Relaxed structures: amorphous Si47B35Ge18 oxide

A learned potential made each cell by melting and quenching, and DFT then relaxed it at 0 K.

A cell of the glass, with its volume free (B12Ge6O64Si17), relaxed in r2SCAN+rVV10:
99
Lattice="11.3118 0 0 0 11.3118 0 0 0 11.3118" pbc="T T T"
O 10.919 3.053 0.023
B 3.377 2.67 0.151
Ge 10.377 4.694 0.246
Ge 1.804 7.652 0.365
O 3.058 8.837 0.594
O 5.246 9.618 0.81
O 4.282 1.979 0.898
O 8.846 4.579 1.024
Si 7.614 3.534 1.055
O 6.3 4.441 1.296
O 0.125 5.537 1.342
Si 6.104 6.045 1.322
B 4.077 9.167 1.447
B 11.191 6.772 1.922
O 0.964 7.617 1.915
O 4.65 6.193 2.042
O 7.334 6.695 2.153
O 7.745 2.548 2.31
O 9.973 7.167 2.387
Si 4.142 2.078 2.499
O 4.049 9.122 2.792
O 3.933 3.642 2.92
O 2.83 1.243 2.962
O 5.486 1.411 3.055
Si 8.621 6.697 3.15
Si 4.213 5.206 3.258
O 0.63 0.582 3.565
Si 6.925 1.926 3.559
B 1.711 1.401 3.724
O 9.019 5.272 3.851
O 2.86 5.844 3.884
O 7.884 0.764 4.074
O 5.428 5.28 4.324
O 8.256 7.747 4.311
O 9.708 10.562 4.257
Ge 4.423 9.339 4.477
B 8.401 10.905 4.521
O 1.645 2.367 4.698
O 6.582 2.997 4.728
Si 11.006 0.054 4.793
O 4.792 10.992 4.919
O 5.736 8.302 5.002
B 8.772 4.702 5.066
O 2.887 8.984 5.215
O 7.61 10.093 5.268
Si 6.23 4.415 5.427
Si 7.32 8.506 5.376
O 9.573 3.709 5.546
B 2.574 2.87 5.56
Ge 2.485 5.78 5.579
O 10.388 1.247 5.688
O 0.652 10.433 5.699
O 7.657 5.094 5.779
O 3.684 2.158 5.941
O 1.129 6.795 5.94
O 2.383 4.115 6.087
Ge 4.235 0.549 6.335
Si 1.987 9.774 6.323
Si 9.506 2.361 6.44
O 3.756 6.475 6.58
O 7.979 1.872 6.71
O 5.364 4.413 6.785
O 7.712 8.005 6.86
O 2.904 10.941 7.02
B 1.238 7.344 7.213
O 5.598 0.799 7.365
O 1.504 8.667 7.409
Si 4.597 5.572 7.634
Si 6.94 1.496 7.915
O 10.212 2.546 7.9
O 10.048 7.625 8.159
Si 8.523 8.189 8.248
O 1.104 6.492 8.29
O 5.617 6.502 8.464
O 10.091 0.228 8.594
B 10.675 1.462 8.61
O 8.623 9.721 8.644
O 6.556 2.833 8.736
O 3.599 4.949 8.72
B 8.82 11.043 8.715
O 7.746 0.542 8.925
O 0.503 1.606 9.341
Ge 11.113 6.948 9.368
O 7.845 7.364 9.454
O 5.624 9.495 9.616
Si 6.634 6.353 9.703
B 7.053 3.472 9.821
O 1.394 4.16 9.845
O 7.172 4.833 9.809
Si 2.809 4.916 10.106
O 10.228 5.62 10.085
Si 0.909 2.717 10.418
O 0.466 8.041 10.583
B 5.421 9.554 10.815
O 7.458 2.773 10.939
O 2.621 6.302 10.907
O 3.702 3.925 11.049
O 5.979 6.694 11.158
O 2.151 2.1 11.252

A cell of the glass, with its volume free (B12Ge7O64Si16), relaxed in r2SCAN+rVV10:
99
Lattice="11.3391 0 0 0 11.3391 0 0 0 11.3391" pbc="T T T"
O 5.136 2.857 0.128
Ge 10.2 5.122 0.43
O 7.282 6.873 0.447
Ge 9.532 9.739 0.392
O 11.227 9.85 0.742
O 8.559 11.175 0.732
O 5.787 0.694 0.859
Ge 3.854 3.517 1.097
O 6.468 9.336 1.208
O 8.947 8.52 1.509
Ge 6.992 10.987 1.524
O 4.162 5.152 1.623
Si 7.39 8.035 1.566
O 2.809 7.733 1.785
O 10.261 5.188 2.112
O 1.332 5.256 2.115
O 3.38 2.476 2.434
Ge 2.846 6.081 2.356
Ge 0.403 10.169 2.393
O 0.129 0.568 2.5
B 2.943 8.797 2.636
O 2.114 9.884 2.559
B 0.135 5.681 2.876
O 0.136 7.128 3.043
O 7.018 7.505 3.026
O 7.161 11.262 3.257
O 5.614 1.687 3.475
O 3.948 8.782 3.575
O 10.774 9.463 3.693
Si 4.179 2.315 3.856
Si 0.202 1.158 4
B 6.459 0.794 4.06
O 0.804 2.639 4.104
O 3.185 6.126 4.076
O 0.014 5.128 4.194
Si 10.695 7.906 4.212
O 4.383 3.773 4.5
O 9.193 7.348 4.463
Si 7.605 7.578 4.527
O 10.087 1.083 4.719
O 1.176 0.098 4.774
O 3.454 1.363 4.946
B 3.994 9.038 4.918
Si 0.643 3.959 5.039
Si 3.484 4.952 5.145
O 7.36 9.019 5.245
O 6.575 0.795 5.416
O 6.728 6.513 5.38
O 3.391 10.126 5.486
Si 2.578 0.163 5.569
O 2.1 4.313 5.682
O 0.006 7.824 5.726
O 4.671 8.201 5.738
B 9.979 0.451 5.923
O 9.089 10.798 6.075
O 11.003 3.651 6.295
O 4.354 5.63 6.325
Si 5.401 6.864 6.252
Si 7.936 9.795 6.531
B 6.55 0.607 6.764
O 10.804 0.814 6.966
O 2.118 0.38 7.126
Si 0.354 8.208 7.229
O 6.795 10.688 7.272
O 0.314 9.782 7.46
O 6.396 1.663 7.61
O 1.832 7.687 7.606
O 8.569 8.742 7.573
Si 0.648 11.329 7.713
O 5.919 7.113 7.766
Si 11.038 3.897 7.868
O 0.444 5.303 8.187
O 9.547 3.978 8.508
O 10.661 7.605 8.459
O 0.526 2.747 8.656
B 2.545 7.445 8.754
O 3.861 7.684 8.775
B 5.169 7.33 8.875
B 6.496 1.873 8.961
Si 9.141 8.191 8.965
O 0.543 0.271 9.316
O 7.374 2.814 9.436
O 8.095 7.106 9.543
Ge 0.353 6.205 9.673
Si 0.048 1.717 9.828
Si 8.885 3.188 9.768
O 5.737 1.21 9.873
O 1.895 6.974 9.885
O 9.776 1.835 9.999
O 9.364 9.385 10.026
O 5.745 7.202 10.102
B 7.053 7.047 10.446
O 10.426 6.618 10.825
O 0.398 4.56 10.851
O 8.93 4.127 11.104
B 5.569 1.583 11.194
O 0.78 2.221 11.189
B 1.293 3.49 11.151
O 2.589 3.766 11.255

A cell of the glass, with its volume free (B12Ge6O62Si16), relaxed in r2SCAN+rVV10:
96
Lattice="11.1547 0 0 0 11.1547 0 0 0 11.1547" pbc="T T T"
O 4.836 1.817 0.018
Si 3.639 0.708 0.137
Ge 10.093 3.252 0.151
Si 5.814 3.004 0.518
O 6.723 10.758 0.547
O 0.496 3.881 0.574
O 8.268 8.406 0.55
Ge 8.377 10.147 0.653
O 7.122 2.46 1.325
O 5.045 4.015 1.488
O 3.464 0.293 1.695
O 9.426 2.841 1.724
O 2.601 4.792 1.773
Si 1.042 4.469 1.989
B 8.109 3.072 2.055
O 9.274 10.579 2.077
O 0.241 5.824 2.362
Si 4.024 4.678 2.514
B 4.454 0.142 2.637
O 4.607 6.128 2.938
O 4.958 10.067 3.016
O 7.802 3.907 3.095
O 4.934 1.298 3.204
O 0.922 3.477 3.26
B 8.971 9.989 3.284
O 7.8 9.25 3.419
B 10.913 6.282 3.561
O 2.961 7.65 3.661
O 0.416 1.013 3.887
O 3.828 3.845 3.901
B 4.073 6.906 3.931
O 1.296 9.694 3.99
B 6.008 1.481 4.053
O 9.761 5.796 4.099
Ge 6.385 10.014 4.077
O 6.956 0.518 4.254
O 0.402 7.255 4.259
O 9.844 10.121 4.31
Si 0.311 2.537 4.416
Ge 8.922 4.302 4.392
Si 1.686 8.202 4.48
Si 0.181 10.725 4.556
O 6.085 2.642 4.739
O 9.914 2.91 4.673
Si 4.741 3.454 5.176
O 4.638 6.931 5.172
O 5.941 9.198 5.559
O 1.059 2.679 5.838
O 8.127 4.6 5.887
B 5.474 6.094 5.888
O 5.236 4.755 5.956
O 1.995 8.255 6.064
O 0.355 10.904 6.146
O 3.961 2.415 6.156
O 4.775 11.096 6.203
B 5.023 9.759 6.406
O 6.567 6.603 6.529
B 1.571 3.112 7.018
O 2.293 4.282 7.012
Si 7.893 5.757 6.985
Si 4.507 1.246 7.126
O 9.186 6.747 7.122
Ge 3.021 7.969 7.437
O 4.379 9.045 7.399
O 3.456 6.263 7.526
O 10.297 9.147 7.627
Si 10.945 10.625 7.619
B 2.385 5.414 7.738
O 5.882 1.782 7.825
O 9.767 0.516 8.005
O 3.416 0.838 8.217
O 1.396 2.413 8.194
Si 9.665 7.808 8.265
O 7.62 5.008 8.389
B 6.687 1.052 8.646
O 1.346 5.756 8.566
O 1.005 10.951 8.66
O 1.861 8.11 8.764
O 6.374 10.871 8.837
Si 1.974 1.075 8.914
B 0.986 7.046 8.889
O 8.331 8.07 9.123
O 7.788 1.608 9.242
O 10.83 7.224 9.235
Si 9.245 0.918 9.477
Si 7.562 4.79 9.975
O 10.28 1.944 10.186
O 6.007 8.421 10.232
Ge 5.794 10.134 10.319
O 6.363 3.781 10.368
O 9.207 10.736 10.395
O 2.298 1.211 10.517
O 9.019 4.368 10.537
Si 7.472 7.741 10.45
O 4.129 10.507 10.532
O 7.23 6.19 10.714

A cell of the glass, with its volume free (B12Ge6O62Si16), relaxed in r2SCAN+rVV10:
96
Lattice="11.3466 0 0 0 11.3466 0 0 0 11.3466" pbc="T T T"
Si 7.49 5.383 0.055
O 1.664 8.126 0.099
B 7.501 9.22 0.44
O 3.51 3.126 0.593
O 10.97 5.334 0.698
O 2.579 5.686 0.743
O 5.299 1.342 0.841
Ge 8.477 0.723 0.925
O 7.779 10.484 0.87
O 7.834 8.168 1.234
Si 2.152 7.128 1.273
O 10.12 0.972 1.494
O 7.704 5.585 1.652
O 7.597 1.804 2.001
O 3.404 7.714 2.069
Si 6 1.862 2.221
Si 10.992 6.008 2.175
O 0.952 6.931 2.318
Si 8.172 7.015 2.278
O 3.369 10.737 2.41
O 9.76 6.999 2.473
O 5.576 3.393 2.612
O 5.146 5.823 2.695
O 5.513 8.838 2.693
B 2.09 10.718 2.655
O 0.882 10.724 2.845
B 10.237 0.917 2.878
Si 4.675 7.382 2.998
O 5.652 0.639 3.275
B 5.588 4.618 3.279
O 10.987 4.841 3.283
Ge 4.897 10.412 3.275
O 9.387 0.038 3.491
O 10.927 1.879 3.572
O 7.434 7.186 3.713
O 7.976 9.676 4.116
B 8.785 10.716 4.489
O 5.946 4.621 4.604
O 4.312 7.485 4.573
O 8.727 4.736 4.684
Si 10.361 4.748 4.765
B 10.98 2.1 4.926
Si 7.734 8.28 4.886
O 4.581 10.112 4.96
O 10.913 3.376 5.428
O 10.721 6.087 5.62
Si 4.84 8.634 5.596
Ge 7.302 4.452 5.661
O 9.071 7.838 5.669
O 11.07 1.071 5.83
O 6.433 8.387 5.846
O 8.881 10.981 5.821
B 9.688 6.747 6.241
O 7.577 2.851 6.321
Si 9.923 0.429 6.769
O 6.953 5.597 6.954
O 4.003 8.584 6.959
O 4.08 6.015 7.281
O 9.176 6.249 7.402
B 8.161 2.514 7.521
O 9.113 1.548 7.598
O 4.068 3.054 7.569
B 7.83 6.362 7.689
O 10.518 10.718 7.819
O 1.675 4.658 7.941
Ge 3.443 4.609 8.071
Si 3.868 7.43 8.076
O 3.375 0.898 8.31
B 4.087 2.049 8.517
O 7.405 7.233 8.63
O 7.8 3.135 8.683
B 0.143 10.497 8.732
O 2.383 7.362 8.751
O 0.987 0.167 9.128
B 0.972 4.601 9.112
O 4.913 7.781 9.247
O 0.266 9.218 9.23
O 11.183 5.328 9.348
Si 2.571 0.101 9.484
O 2.99 9.891 9.588
O 4.737 2.233 9.722
O 3.928 4.951 9.733
Si 6.392 7.595 9.833
Ge 1.804 8.621 9.8
Si 8.269 2.892 10.224
O 1.442 3.82 10.171
O 9.778 3.438 10.508
O 8.236 1.338 10.648
Si 10.246 4.988 10.641
O 8.86 5.842 10.62
O 6.87 8.96 10.587
O 2.954 0.775 10.91
O 6.319 6.347 10.873
Ge 2.866 4.417 11.008
O 7.236 3.813 11.1
Si 4.146 1.838 11.197

A cell of the glass, with its volume free (B12Ge6O62Si16), relaxed in r2SCAN+rVV10:
96
Lattice="11.4093 0 0 0 11.4093 0 0 0 11.4093" pbc="T T T"
Si 11.031 7.519 0.181
Si 6.266 5.808 0.35
O 0.424 8.937 0.525
Si 9.172 0.281 0.555
O 7.707 6.405 0.79
O 6.876 2.483 0.87
O 0.546 2.636 1.187
O 9.57 3.995 1.158
O 10.498 6.654 1.431
O 8.335 10.591 1.373
Ge 9.079 5.628 1.537
O 5.401 0.571 1.564
O 2.318 1.072 1.645
O 9.727 1.385 1.582
O 5.414 5.299 1.624
Si 10.446 2.796 1.813
B 1.588 2.193 1.972
O 3.234 10.297 2.145
Si 6.166 1.863 2.178
B 2.305 11.304 2.348
O 6.202 9.438 2.363
Ge 4.909 10.61 2.5
Si 7.777 9.801 2.647
B 5.249 5.702 2.927
O 8.649 8.459 2.869
O 5.123 2.786 2.972
O 7.338 1.482 3.211
O 1.852 2.868 3.154
O 8.518 5.76 3.196
O 5.675 6.934 3.334
O 1.294 11.15 3.278
O 10.649 3.032 3.41
O 4.657 4.909 3.873
Si 8.806 7.21 3.901
B 4.746 3.55 4.033
O 7.923 10.725 4
Si 0.648 3.402 4.132
B 7.799 0.679 4.202
O 4.902 11.157 4.171
O 0.69 5.007 4.369
O 10.318 7.056 4.433
Ge 6.043 7.464 4.969
Ge 1.241 10.861 4.985
O 7.777 7.501 5.114
O 5.286 9.006 5.158
B 5.156 10.357 5.244
O 4.479 3.032 5.264
Si 11.079 5.895 5.268
O 8.136 1.267 5.372
O 10.964 10.993 5.399
O 0.807 2.624 5.534
O 2.077 9.422 5.495
O 2.11 0.65 5.918
O 10.004 4.86 5.944
B 1.84 1.961 6.158
O 5.611 6.446 6.289
O 0.49 6.746 6.358
B 10.233 10.348 6.371
O 5.228 11 6.442
O 3.199 7.424 6.606
O 10.406 9.021 6.61
Si 4.069 3.315 6.817
Si 8.621 1.091 6.9
O 2.637 2.606 7.049
Si 2.569 8.867 6.954
O 9.312 11.045 7.09
O 9.721 2.256 7.235
O 3.825 4.863 7.205
Si 4.28 6.401 7.205
Si 11.339 7.929 7.319
Ge 9.734 3.977 7.426
B 4.566 10.792 7.62
O 3.581 9.851 7.742
O 5.197 2.687 7.777
O 7.353 1.165 7.877
O 1.251 8.673 7.903
O 8.115 4.349 8.043
O 10.425 7.16 8.397
Si 5.933 1.482 8.567
O 10.976 4.547 8.565
O 4.944 0.18 8.659
O 4.501 6.926 8.73
O 6.843 6.763 8.954
Ge 7.733 5.336 9.428
Si 10.666 5.915 9.398
B 5.587 6.898 9.536
O 6.188 1.962 10.085
O 9.275 5.662 10.206
O 0.289 6.458 10.533
O 6.667 4.646 10.651
O 8.202 1.02 10.893
O 5.424 6.909 10.903
O 9.871 8.53 10.926
B 7.087 1.821 11.083
O 10.425 10.895 11.292
B 10.698 9.569 11.36

A cell of the glass, with its volume free (B12Ge6O62Si16), relaxed in r2SCAN+rVV10:
96
Lattice="11.2702 0 0 0 11.2702 0 0 0 11.2702" pbc="T T T"
O 9.657 0.955 0.059
O 6.052 5.005 0.098
O 3.77 6.206 0.05
O 0.138 5.352 0.236
Si 7.447 4.35 0.525
B 6.884 7.997 0.509
O 7.274 2.743 0.651
O 2.061 3.721 0.819
O 7.855 7.07 0.854
O 9.571 9.554 0.87
Ge 8.517 1.656 1.21
O 6.739 9.11 1.252
Si 6.412 10.679 1.269
O 3.179 8.32 1.422
Si 2.115 9.535 1.4
Si 1.081 4.857 1.473
Si 3.395 6.729 1.546
O 7.673 0.273 1.83
O 7.868 5.027 1.963
O 2.019 6.038 2.047
B 7.706 6.392 2.036
O 0.74 8.962 2.063
O 2.861 10.717 2.215
Ge 10.526 9.867 2.289
O 5.216 10.921 2.321
O 9.342 2.557 2.433
O 4.613 6.38 2.548
O 0.124 4.298 2.614
O 11.204 0.175 2.746
B 4.051 10.461 2.855
O 7.258 7.07 3.142
Si 10.308 3.4 3.402
O 9.436 9.44 3.579
Ge 5.762 6.537 3.854
O 4.019 9.735 4.005
Si 0.149 0.765 4.269
O 11.158 2.339 4.264
O 9.445 4.407 4.363
O 6.285 5.078 4.618
O 1.594 0.462 4.966
O 5.046 7.544 5.082
Si 9.638 9.878 5.143
O 10.313 0.066 5.218
O 4.404 3.873 5.308
B 10.089 5.201 5.266
Si 4.453 9.025 5.375
B 5.592 4.483 5.621
O 0.103 4.82 5.594
O 10.676 8.792 5.736
O 9.57 6.357 5.791
B 2.311 1.134 5.927
O 2.256 2.503 5.965
O 8.28 9.968 5.982
O 5.578 9.954 6.078
O 2.326 5.192 6.172
B 1.043 5.605 6.208
Si 3.126 3.802 6.309
O 3.198 8.959 6.424
Si 10.505 7.448 6.597
O 3.1 0.494 6.848
O 0.702 6.787 6.805
O 6.08 4.553 6.908
Ge 6.965 9.854 7.096
Ge 3.035 10.202 7.655
O 3.728 3.834 7.807
O 9.827 7.897 7.978
O 7.175 8.348 7.959
Si 5.192 4.386 8.254
O 6.825 11.15 8.282
O 1.531 10.175 8.535
Si 8.452 7.828 8.807
O 4.349 9.921 8.802
O 5.094 5.793 9.049
O 5.714 3.184 9.223
O 10.313 5.075 9.17
O 8.202 6.273 9.175
Ge 5.455 11.15 9.403
O 4.369 1.232 9.528
B 9.032 5.311 9.665
B 4.607 2.544 9.769
O 1.612 4.08 9.755
Si 0.855 10.493 9.97
O 0.431 0.796 10.102
O 10.787 9.6 10.057
Si 0.065 4.349 10.22
O 8.613 8.731 10.161
O 3.729 3.244 10.53
O 10.75 2.906 10.645
Si 5.234 6.17 10.613
B 10.719 1.554 10.685
O 8.61 4.54 10.691
B 2.475 3.671 10.77
O 5.949 7.623 10.83
B 9.693 9.315 10.803
O 6.108 11.093 11.004
O 1.849 10.087 11.175
